Relaxed surfaces of Mg19Sb13 (P2/m)

Miller indices refer to the conventional cell with roughly a = 7.9 Å, b = 13.7 Å, c = 20.1 Å, beta = 97.5°. A slab's termination, or an adsorbate's site, needn't be the most stable one. Unless it was free, the lattice is the bulk crystal's, which may come from another functional.

A (110) slab (76 Mg and 52 Sb atoms), relaxed in r2SCAN+rVV10 with the first 71 atoms held:
128
Lattice="15.871 0 0 1.3143 19.8906 0 0 0 29.9723" pbc="T T F"
Sb 14.54 17.199 11.403
Sb 6.514 17.251 11.362
Mg 9.147 18.849 11.512
Mg 1.324 18.841 11.577
Sb 2.602 0.753 11.741
Sb 10.503 0.491 11.771
Mg 13.164 1.466 11.838
Mg 5.266 1.656 11.769
Mg 10.512 3.324 12.08
Mg 2.577 3.704 12.123
Sb 5.37 4.621 12.144
Sb 13.149 4.328 12.164
Mg 8.178 5.762 12.286
Sb 10.536 7.396 12.505
Sb 10.509 10.142 12.866
Mg 12.868 11.776 13.084
Sb 15.675 12.917 13.226
Sb 7.896 13.21 13.207
Mg 2.597 13.834 13.248
Mg 10.533 14.214 13.29
Mg 7.881 16.072 13.532
Mg 15.78 15.882 13.602
Sb 2.572 16.785 13.63
Sb 10.542 17.047 13.599
Mg 5.165 18.588 13.793
Mg 13.213 18.58 13.858
Sb 6.506 0.339 13.968
Sb 14.531 0.288 14.008
Mg 1.263 1.402 14.137
Mg 9.157 1.238 14.19
Mg 6.462 3.221 14.348
Mg 14.549 3.228 14.268
Mg 11.732 5.528 14.337
Sb 1.273 4.295 14.45
Sb 9.128 4.167 14.575
Mg 9.34 11.6 15.059
Mg 1.206 11.995 15.449
Sb 11.813 12.951 15.467
Mg 6.491 13.803 15.511
Sb 3.909 12.646 15.595
Mg 14.431 13.786 15.682
Mg 11.822 15.812 15.807
Mg 3.826 15.623 15.863
Sb 6.469 16.683 15.904
Sb 14.489 16.724 15.964
Mg 1.243 18.322 16.109
Mg 9.178 18.322 16.109
Sb 2.553 0.03 16.255
Sb 10.573 0.071 16.315
Mg 5.219 0.943 16.412
Mg 13.216 1.131 16.356
Mg 2.611 2.968 16.537
Sb 13.133 4.108 16.624
Mg 10.551 2.951 16.708
Sb 5.229 3.803 16.752
Mg 15.836 4.759 16.77
Mg 7.702 5.155 17.159
Sb 7.914 12.587 17.644
Sb 15.769 12.459 17.769
Mg 5.31 11.226 17.882
Mg 10.58 13.533 17.87
Mg 2.492 13.526 17.951
Mg 7.885 15.516 18.029
Mg 15.779 15.352 18.082
Sb 2.511 16.466 18.211
Sb 10.536 16.415 18.251
Mg 5.143 18.065 18.36
Mg 13.191 18.057 18.425
Mg 1.262 0.872 18.617
Sb 7.814 19.597 18.62
Sb 15.784 19.859 18.589
Sb 2.855 0.402 7.121
Sb 5.296 4.58 7.262
Mg 5.274 1.77 7.405
Mg 2.802 3.287 7.447
Mg 5.425 13.346 8.53
Mg 10.721 14.72 8.704
Sb 8.114 13.557 8.754
Sb 10.75 17.503 8.85
Mg 1.296 1.397 9.243
Mg 8.246 16.391 9.352
Sb 14.434 0.594 9.47
Sb 6.756 0.741 9.527
Mg 5.424 19.505 9.509
Mg 6.672 3.735 9.601
Sb 1.323 4.441 9.574
Mg 3.999 5.14 9.639
Mg 9.254 1.804 9.668
Sb 9.35 4.539 9.737
Mg 13.267 18.954 9.673
Mg 14.791 3.337 10.098
Mg 11.562 5.927 10.487
Sb 3.691 13.504 10.551
Sb 11.928 13.393 10.82
Mg 9.348 12.04 11.02
Mg 6.446 14.242 11.149
Mg 14.441 14.431 11.193
Mg 11.842 16.333 11.184
Mg 3.963 16.115 11.278
Mg 9.038 0.853 18.52
Mg 14.501 2.744 18.796
Mg 6.499 2.534 18.94
Sb 7.169 9.389 18.887
Sb 6.207 6.757 18.953
Sb 1.252 3.873 19.059
Sb 9.246 3.517 19.177
Mg 4.126 4.772 19.232
Mg 14.169 13.442 19.823
Mg 9.04 11.342 20.107
Mg 6.52 13.465 20.106
Sb 3.844 12.337 20.156
Mg 3.905 15.106 20.217
Mg 16.952 17.944 20.229
Sb 11.691 12.414 20.275
Sb 6.353 16.322 20.37
Sb 14.531 16.262 20.445
Mg 9.022 17.349 20.495
Mg 7.306 4.908 20.655
Mg 11.807 15.466 20.681
Mg 4.883 0.415 20.805
Sb 3.566 19.48 20.935
Mg 2.515 2.374 21.103
Mg 5.928 10.674 21.06
Sb 5.171 3.165 21.453
Mg 10.199 13.522 22.325
Sb 7.674 12.328 22.512
Mg 7.716 15.168 22.525
Sb 10.2 16.336 22.857

A (110) slab (114 Mg and 78 Sb atoms), relaxed in r2SCAN+rVV10 with the first 65 atoms held:
192
Lattice="15.871 0 0 1.3143 19.8906 0 0 0 36.8205" pbc="T T F"
Mg 9.34 11.6 15.059
Mg 1.206 11.995 15.449
Sb 11.813 12.951 15.467
Mg 6.491 13.803 15.511
Sb 3.909 12.646 15.595
Mg 14.431 13.786 15.682
Mg 11.822 15.812 15.807
Mg 3.826 15.623 15.863
Sb 6.469 16.683 15.904
Sb 14.489 16.724 15.964
Mg 1.243 18.322 16.109
Mg 9.178 18.322 16.109
Sb 2.553 0.03 16.255
Sb 10.573 0.071 16.315
Mg 5.219 0.943 16.412
Mg 13.216 1.131 16.356
Mg 2.611 2.968 16.537
Sb 13.133 4.108 16.624
Mg 10.551 2.951 16.708
Sb 5.229 3.803 16.752
Mg 15.836 4.759 16.77
Mg 7.702 5.155 17.159
Sb 7.914 12.587 17.644
Sb 15.769 12.459 17.769
Mg 5.31 11.226 17.882
Mg 10.58 13.533 17.87
Mg 2.492 13.526 17.951
Mg 7.885 15.516 18.029
Mg 15.779 15.352 18.082
Sb 2.511 16.466 18.211
Sb 10.536 16.415 18.251
Mg 5.143 18.065 18.36
Mg 13.191 18.057 18.425
Mg 1.262 0.872 18.617
Sb 7.814 19.597 18.62
Sb 15.784 19.859 18.589
Mg 9.161 0.682 18.686
Mg 6.508 2.54 18.929
Mg 14.445 2.92 18.971
Sb 9.145 3.544 19.012
Sb 1.366 3.837 18.992
Mg 4.174 4.978 19.134
Sb 6.532 6.612 19.353
Sb 6.506 9.358 19.714
Mg 8.864 10.992 19.933
Sb 11.672 12.133 20.075
Sb 3.893 12.426 20.055
Mg 14.465 13.05 20.096
Mg 6.53 13.43 20.138
Mg 3.877 15.288 20.381
Sb 6.539 16.263 20.447
Mg 11.776 15.098 20.45
Sb 14.439 16.001 20.478
Mg 17.032 17.803 20.642
Mg 9.209 17.796 20.707
Sb 3.816 19.446 20.816
Sb 11.842 19.394 20.856
Mg 5.153 0.454 21.038
Mg 13.13 0.618 20.985
Mg 10.546 2.444 21.116
Mg 2.459 2.437 21.197
Mg 7.728 4.743 21.185
Sb 13.141 3.511 21.298
Sb 5.124 3.383 21.423
Mg 5.336 10.815 21.907
Sb 2.806 0.262 7.199
Sb 5.206 4.465 7.156
Mg 5.233 1.662 7.418
Mg 2.725 3.115 7.379
Mg 5.51 13.195 8.484
Sb 8.178 13.459 8.766
Mg 10.758 14.646 8.796
Sb 10.802 17.437 8.958
Mg 1.216 1.291 9.316
Mg 8.273 16.308 9.319
Sb 1.21 4.325 9.439
Sb 14.258 0.711 9.451
Sb 6.808 0.76 9.523
Mg 6.649 3.782 9.513
Mg 3.874 5.081 9.487
Mg 5.428 19.457 9.567
Mg 9.257 1.931 9.784
Sb 9.333 4.71 9.823
Mg 13.267 18.904 9.861
Mg 14.574 3.463 9.974
Sb 3.663 13.52 10.38
Sb 11.927 13.328 10.921
Mg 9.302 11.981 11.087
Mg 6.402 14.247 11.1
Mg 3.89 16.152 11.122
Mg 14.482 14.283 11.235
Sb 6.474 17.228 11.197
Mg 11.909 16.283 11.293
Mg 10.949 6.341 11.425
Sb 14.685 17.02 11.433
Mg 9.294 18.807 11.441
Mg 5.266 1.704 11.72
Mg 16.824 19.103 11.666
Sb 2.55 0.57 11.84
Sb 10.493 0.536 11.875
Mg 13.099 1.562 11.881
Mg 2.395 3.55 11.925
Sb 5.189 4.591 12
Sb 13.08 4.55 12.103
Mg 10.465 3.387 12.151
Mg 7.942 5.523 12.238
Sb 10.48 10.046 12.867
Mg 12.837 11.676 13.134
Mg 2.743 13.744 13.083
Sb 15.74 12.836 13.208
Sb 7.851 13.236 13.204
Mg 10.5 14.237 13.307
Mg 7.813 16.112 13.489
Sb 2.637 16.739 13.542
Sb 9.704 7.414 13.691
Mg 15.879 15.817 13.673
Sb 10.484 17.078 13.652
Mg 13.298 18.474 13.823
Mg 5.127 18.628 13.826
Sb 6.418 0.313 13.951
Sb 14.488 0.373 14.055
Mg 9.052 1.178 14.243
Mg 1.241 1.422 14.179
Mg 14.527 3.369 14.212
Mg 6.299 3.222 14.264
Sb 1.301 4.297 14.409
Mg 11.636 5.45 14.492
Sb 9.022 4.052 14.598
Mg 13.06 11.249 22.325
Sb 15.779 11.88 22.422
Sb 7.788 12.166 22.36
Mg 2.508 13.062 22.364
Mg 10.413 12.954 22.531
Mg 7.826 15.003 22.612
Mg 15.714 14.827 22.686
Sb 10.499 15.924 22.727
Sb 2.454 15.954 22.71
Mg 5.209 17.507 22.933
Mg 13.02 17.663 23
Mg 9.14 0.38 23.126
Sb 15.682 19.126 23.123
Sb 7.852 19.236 23.236
Mg 1.23 0.002 23.319
Mg 14.432 2.165 23.422
Sb 9.102 3.379 23.483
Sb 1.225 2.82 23.647
Mg 11.81 4.09 23.58
Mg 6.475 2.269 23.681
Mg 3.729 4.165 24.085
Sb 4.021 11.963 24.49
Mg 1.341 10.672 24.718
Sb 11.743 11.652 24.678
Mg 3.884 14.824 24.837
Mg 14.397 12.557 24.881
Mg 6.729 12.869 24.898
Mg 11.788 14.57 24.887
Sb 6.609 15.783 25.015
Sb 14.4 15.564 25.055
Mg 9.423 17.049 25.132
Mg 16.716 17.359 25.358
Mg 5.115 0.052 25.5
Mg 13 0.076 25.464
Sb 11.563 19.195 25.453
Mg 10.432 2.062 25.612
Sb 2.158 6.017 25.58
Sb 3.195 8.672 25.572
Sb 3.926 18.712 25.587
Mg 2.528 1.653 25.876
Sb 13.067 3.12 25.875
Mg 16.004 3.989 26.036
Sb 5.24 2.737 26.174
Mg 10.238 12.673 26.751
Mg 5.08 10.589 26.909
Mg 12.931 17.193 26.921
Mg 2.555 12.724 26.954
Sb 15.764 11.532 27.098
Mg 15.776 14.295 27.122
Sb 7.76 11.647 27.211
Sb 2.34 15.575 27.199
Sb 10.601 15.454 27.303
Mg 5.047 16.577 27.33
Mg 3.177 4.221 27.408
Mg 7.84 14.765 27.51
Mg 2.171 19.519 27.643
Mg 2.031 9.87 27.83
Sb 15.372 18.734 27.772
Mg 14.368 1.634 27.875
Sb 1.132 2.399 28.308
Mg 6.227 12.788 29.192
Sb 3.718 11.561 29.33
Mg 3.727 14.416 29.342
Sb 6.217 15.59 29.69

A (11-1) slab (76 Mg and 52 Sb atoms), relaxed in r2SCAN+rVV10 with the first 54 atoms held:
128
Lattice="15.871 0 0 -2.6894 20.2967 0 0 0 28.1118" pbc="T T F"
Mg 8.178 8.756 11.339
Mg 3.826 19.245 11.379
Sb 5.37 7.634 11.591
Sb 13.149 7.364 11.708
Mg 6.491 17.413 11.662
Mg -1.44 17.454 11.829
Mg 2.577 6.763 11.879
Sb 11.813 16.596 11.908
Mg 10.512 6.391 11.968
Mg 9.34 15.186 11.98
Sb 3.909 16.352 12.131
Mg 5.266 4.716 12.237
Mg 1.206 15.69 12.213
Mg 13.164 4.56 12.367
Sb 2.602 3.856 12.516
Sb 10.503 3.62 12.633
Mg 7.833 2.089 12.906
Mg 0.01 2.104 12.97
Sb 5.2 0.534 13.304
Mg 11.732 9.227 13.349
Sb 13.226 0.499 13.36
Mg 7.885 19.875 13.454
Mg -0.092 19.738 13.559
Sb 1.273 8.105 13.871
Sb 9.128 8.026 14.032
Mg 10.58 17.954 13.974
Mg 14.549 7.039 14.059
Mg 6.462 7.06 14.138
Sb 7.914 16.988 14.08
Mg 2.492 17.975 14.052
Sb -0.102 16.909 14.241
Mg 1.263 5.276 14.553
Mg 9.157 5.139 14.657
Sb 6.506 4.218 14.752
Sb 14.531 4.183 14.807
Mg 5.31 15.787 14.763
Mg 3.85 2.613 15.142
Mg 11.899 2.628 15.206
Sb 9.228 1.098 15.479
Sb 1.258 0.861 15.596
Mg 6.567 0.157 15.745
Mg 14.465 0.002 15.874
Mg -0.035 9.324 15.899
Sb 13.133 8.662 15.981
Mg 7.702 9.828 16.132
Mg 6.53 18.623 16.144
Sb 5.229 8.418 16.204
Mg -1.407 18.251 16.232
Mg 2.611 7.56 16.283
Sb 3.893 17.65 16.404
Mg 10.551 7.601 16.45
Sb 11.672 17.38 16.521
Mg 13.216 5.769 16.733
Mg 8.864 16.258 16.773
Sb 5.16 6.161 6.963
Sb 12.932 6.422 7.107
Mg 2.491 5.339 7.423
Mg 10.417 5.351 7.54
Sb 2.374 2.503 8.024
Mg 4.908 3.602 8.003
Sb 10.321 2.473 8.064
Mg 12.868 3.787 8.07
Sb 10.784 19.896 8.639
Sb 2.876 19.419 8.708
Mg 7.821 1.059 8.951
Mg 0.001 1.247 8.962
Mg 9.322 14.104 8.969
Mg 8.123 19.236 8.993
Mg 3.951 7.495 9.083
Mg 11.745 7.993 9.235
Sb 1.253 7.052 9.316
Sb 7.847 16.308 9.385
Mg 0.266 18.81 9.361
Mg 6.525 5.947 9.451
Mg 14.472 6.193 9.475
Sb 9.132 6.827 9.506
Mg 10.495 17.29 9.529
Mg 2.712 16.788 9.583
Sb -0.081 15.912 9.696
Mg 1.322 4.264 10.034
Mg 9.186 4.008 10.15
Sb 6.467 3.115 10.305
Sb 14.503 3.303 10.305
Mg 11.973 1.657 10.505
Mg 13.299 14.711 10.457
Mg 3.766 1.744 10.673
Sb 10.992 13.04 10.818
Sb 10.61 10.258 10.881
Sb 6.522 20.168 11.091
Sb -1.346 20.256 11.126
Mg 11.807 19.474 11.244
Mg 5.235 5.54 16.868
Sb 2.517 4.758 16.986
Sb 10.52 4.846 17.02
Sb 6.432 14.756 17.231
Sb 6.05 11.974 17.294
Mg 0.095 2.973 17.439
Mg 7.758 3.061 17.607
Mg 3.742 10.303 17.655
Sb 5.228 1.414 17.806
Sb 13.264 1.602 17.807
Mg 10.545 0.709 17.961
Mg 2.538 0.454 18.078
Sb 1.252 9.102 18.415
Mg 14.33 8.226 18.529
Mg 6.546 7.725 18.583
Sb 7.91 18.187 18.605
Mg 2.57 18.821 18.636
Sb 9.195 8.706 18.727
Mg 10.517 19.067 18.661
Mg 0.905 6.204 18.751
Sb -0.082 17.962 18.796
Mg 5.296 17.021 18.876
Mg 13.091 17.519 19.028
Mg 3.859 3.47 19.15
Mg 8.918 5.778 19.118
Mg 7.719 10.91 19.143
Mg 11.91 3.658 19.161
Sb 14.166 5.595 19.404
Sb 6.258 5.118 19.473
Mg 6.863 0.93 20.042
Sb 9.41 2.244 20.047
Mg 14.823 1.115 20.109
Sb 1.486 2.214 20.088
Mg 6.624 19.663 20.571
Mg -1.32 19.675 20.688
Sb 4.109 18.592 21.005
Sb 11.882 18.853 21.149

A (11-2) slab (76 Mg and 52 Sb atoms), relaxed in r2SCAN+rVV10 with the first 74 atoms held:
128
Lattice="15.871 0 0 -6.693 22.8758 0 0 0 29.954" pbc="T T F"
Mg 2.598 0.016 11.452
Mg 2.577 8.78 11.604
Mg 5.31 18.253 11.713
Mg 10.512 8.45 11.798
Mg 3.932 3.472 12
Mg 11.867 3.472 12
Mg 6.53 21.37 12.201
Mg 11.732 11.567 12.286
Mg -1.407 21.04 12.395
Mg 5.266 6.928 12.547
Mg 13.164 6.818 12.716
Sb 3.893 20.515 12.736
Sb 9.158 2.036 12.816
Sb 1.307 2.105 12.841
Sb -4.199 20.292 12.927
Sb 2.602 6.188 13.066
Sb 1.273 10.647 13.115
Sb 10.503 5.996 13.247
Mg 14.512 1.28 13.261
Sb 9.128 10.619 13.291
Mg 6.516 1.163 13.418
Mg 8.864 19.293 13.496
Mg -1.322 9.683 13.607
Mg 6.462 9.726 13.676
Mg 0.01 4.646 14.013
Mg 7.833 4.613 13.957
Mg 2.487 22.37 14.226
Sb 6.506 17.854 14.299
Mg -5.444 22.458 14.374
Mg 1.263 8.143 14.596
Mg 9.157 8.043 14.736
Mg -0.035 12.408 14.695
Sb 7.809 21.661 14.701
Sb 5.2 3.244 14.794
Mg 7.702 12.958 14.77
Sb 13.226 3.226 14.857
Sb -2.738 11.799 14.968
Sb -0.095 21.493 14.986
Sb 6.506 7.19 15.097
Mg 10.574 2.374 15.218
Sb -1.34 7.173 15.16
Mg 5.336 20.335 15.184
Sb 5.229 11.631 15.253
Mg -2.798 20.885 15.259
Mg 2.597 2.274 15.358
Mg 2.611 10.834 15.58
Mg 10.551 10.923 15.728
Sb 6.532 15.438 15.655
Mg 3.85 5.77 15.94
Mg 11.899 5.803 15.997
Mg 5.182 0.733 16.347
Mg 13.269 0.69 16.278
Mg -2.655 9.254 16.536
Mg 4.174 13.999 16.458
Sb 9.228 4.42 16.707
Mg 5.219 9.137 16.693
Sb 3.91 22.673 16.662
Sb -4.106 22.645 16.839
Sb 1.258 4.229 16.888
Sb 1.366 13 17.027
Sb 2.553 8.312 17.113
Sb 10.573 8.38 17.138
Mg 6.567 3.599 17.238
Sb 9.145 12.777 17.218
Mg 14.465 3.489 17.407
Mg -1.426 12.253 17.559
Mg 1.306 21.726 17.668
Mg 6.508 11.922 17.753
Mg -0.072 6.944 17.954
Mg 7.864 6.944 17.954
Mg 9.219 1.966 18.156
Mg 7.728 15.039 18.241
Mg 1.283 1.636 18.35
Mg 1.262 10.4 18.502
Sb 5.244 6.906 7.051
Mg 2.615 6.183 7.679
Mg 3.969 8.714 8.711
Mg 3.574 1.209 8.908
Mg 5.039 4.831 8.898
Sb -5.394 22.522 8.898
Sb 2.463 3.71 9.022
Sb 1.248 8.206 9.056
Sb 9.366 8.084 9.165
Mg 11.046 10.306 9.406
Mg 7.831 21.944 9.414
Mg 6.639 7.422 9.508
Mg -1.236 7.433 9.924
Mg 0.126 2.23 10.222
Sb 9.855 12.585 10.423
Mg 8.057 10.313 10.53
Sb 7.663 19.358 10.518
Mg -5.607 20.229 10.475
Sb 13.153 1.134 10.69
Mg 1.282 5.726 10.655
Mg 9.087 5.885 10.831
Sb 5.349 0.535 10.917
Sb 14.43 4.894 11.076
Sb 5.323 9.525 11.064
Sb 6.582 4.835 11.182
Sb 13.125 9.375 11.172
Mg 10.679 0.138 11.507
Mg 9.052 10.279 18.446
Sb 6.606 1.042 18.782
Sb 13.149 5.582 18.772
Sb 14.408 0.891 18.89
Sb 5.301 5.523 18.878
Sb -1.488 9.882 19.037
Mg 10.644 4.532 19.123
Mg 2.578 4.691 19.299
Sb 6.578 9.282 19.264
Mg 11.674 0.104 19.424
Sb 5.375 13.934 19.436
Mg 2.774 13.063 19.479
Sb 3.183 20.707 19.531
Mg 3.734 8.186 19.732
Mg 5.096 2.984 20.03
Mg 13.092 2.995 20.446
Mg 8.685 0.11 20.548
Mg 5.207 11.348 20.54
Sb 10.365 2.332 20.789
Sb 2.612 2.211 20.898
Sb 1.397 6.706 20.932
Mg 0.286 9.207 21.046
Mg -1.179 5.585 21.056
Sb 2.561 10.77 21.056
Mg -0.109 1.702 21.243
Mg 1.245 4.234 22.275
Sb 14.487 3.511 22.903
